Trigonal LaY2H6F3 from first principles

This crystal was built from LaH2F (P6/mmm; itself a randomly generated crystal) by replacing 66.7% of the La by Y in an ordered pattern.

Method
The geometry is from PBEsol (our DFT code, 420 eV cutoff) under symmetry constraints. Values from the machine-learned potential SevenNet-l3i5 and r2SCAN (our DFT code) follow a separate relaxation.

Structure
data_LaY2H6F3
_symmetry_space_group_name_H-M 'R-3m'
_symmetry_Int_Tables_number 166
_cell_length_a 6.802
_cell_length_b 6.802
_cell_length_c 13.262
_cell_angle_alpha 90
_cell_angle_beta 90
_cell_angle_gamma 120
loop_
_atom_site_label
_atom_site_fract_x
_atom_site_fract_y
_atom_site_fract_z
H1 0 0.3424 0
F1 0 0 0.1747
F2 0 0 0.5
Y1 0 0 0.3364
La1 0 0 0

La has 2 F at 2.32 and 6 H at 2.33 Å; Y has 2 F at 2.14 to 2.17 and 6 H at 2.24 Å.

Properties
Property | Method and value
Band gap (eV) | PBEsol gives 1.72, r2SCAN gives 2.25
Formation energy (eV/atom) | PBEsol gives −1.683, SevenNet-l3i5 gives −1.693, r2SCAN gives −1.833
Volume per atom (Å³) | PBEsol gives 14.76, SevenNet-l3i5 gives 14.95, r2SCAN gives 15.08
Mean static permittivity | PBEsol gives 15.0
Bulk modulus (GPa) | PBEsol gives 68, SevenNet-l3i5 gives 96, r2SCAN gives 67
Harmonic-mean electron mass (m_e) | r2SCAN gives 0.364

In PBEsol the gap is indirect; the valence edge is mainly H s and La f; the conduction edge is mainly Y d and La d. The hybrid HSE06@PBE in the program GPAW has no result, as it didn't converge within the allowed steps.

Stability
At 0 K, PBEsol finds no imaginary vibration at the zone centre. Its PBEsol energy of mixing from LaH2F and YH2F in the P6/mmm structure is +7 meV/atom.

Computing times, on virtual CPUs of a shared Intel Xeon (Granite Rapids) server
Method | k-points | One run
PBEsol (our DFT code) | 5×5×5 | 30 s on 1 CPU
r2SCAN (our DFT code) | 5×5×5 | 18 s on 1 CPU
SevenNet-l3i5 | n/a | under 1 s on 1 CPU
One run is the wall time to compute the 12-atom cell from scratch, at fixed geometry with those k-points, plus any analysis of its bands, orbitals and charges, which differs between methods.